Relaxed structures from a DFT study of the gas-phase protolysis Pt(acac)2 + HCl → Pt(acac)Cl + Hacac; Hacac: acetylacetone (enol), acac: acetylacetonate

They can include metastable forms and fragments. Learned potentials proposed many of the starting structures.

The products' complex (10 C, 1 Cl, 15 H, 4 O and 1 Pt atoms, singlet), relaxed in ωB97X-D3(BJ):
31
pbc="F F F"
Pt -0.363 -0.365 0.684
C 0.82 0.536 -3.35
H 0.452 1.573 -3.382
H 0.623 0.052 -4.315
H 1.906 0.577 -3.178
C 0.164 -0.188 -2.2
O 0.378 0.353 -1.06
C -0.591 -1.339 -2.446
H -0.67 -1.665 -3.483
C -1.251 -2.125 -1.48
C -2.017 -3.349 -1.916
H -3.065 -3.245 -1.595
H -1.605 -4.229 -1.399
H -1.977 -3.506 -3.001
O -1.281 -1.916 -0.227
C 2.585 -0.17 2.882
H 3.102 -0.143 3.85
H 2.239 -1.199 2.69
H 3.261 0.116 2.063
C 1.357 0.695 2.925
O 0.822 0.99 3.987
C 0.786 1.145 1.618
H 1.512 1.384 0.835
C -0.418 1.904 1.618
C -0.868 2.755 0.472
H -1.934 2.57 0.277
H -0.284 2.551 -0.431
H -0.755 3.809 0.771
O -1.143 2.042 2.699
Cl -1.131 -1.207 2.647
H -0.654 1.593 3.447

The reactants' complex (10 C, 1 Cl, 15 H, 4 O and 1 Pt atoms, singlet), relaxed in ωB97X-D3(BJ):
31
pbc="F F F"
Pt -0.002 -0.206 -0.19
C 2.08 0.258 3.503
H 2.812 -0.37 4.026
H 2.518 1.248 3.304
H 1.203 0.419 4.149
C 1.632 -0.356 2.202
O 0.772 0.345 1.56
C 2.152 -1.588 1.791
H 2.877 -2.058 2.455
C 1.834 -2.285 0.607
C 2.497 -3.61 0.326
H 3.036 -3.545 -0.631
H 3.195 -3.906 1.12
H 1.721 -4.382 0.213
O 1.017 -1.913 -0.294
C -2.465 3.229 -0.622
H -3.021 3.136 0.323
H -3.141 3.57 -1.417
H -1.676 3.978 -0.456
C -1.824 1.905 -0.945
O -1.003 1.498 -0.057
C -2.151 1.23 -2.132
H -2.874 1.714 -2.789
C -1.638 -0.008 -2.556
C -2.1 -0.597 -3.865
H -2.547 -1.585 -3.676
H -1.226 -0.752 -4.517
H -2.83 0.044 -4.377
O -0.788 -0.73 -1.937
Cl -0.129 3.205 2.776
H 0.07 2.111 2.108
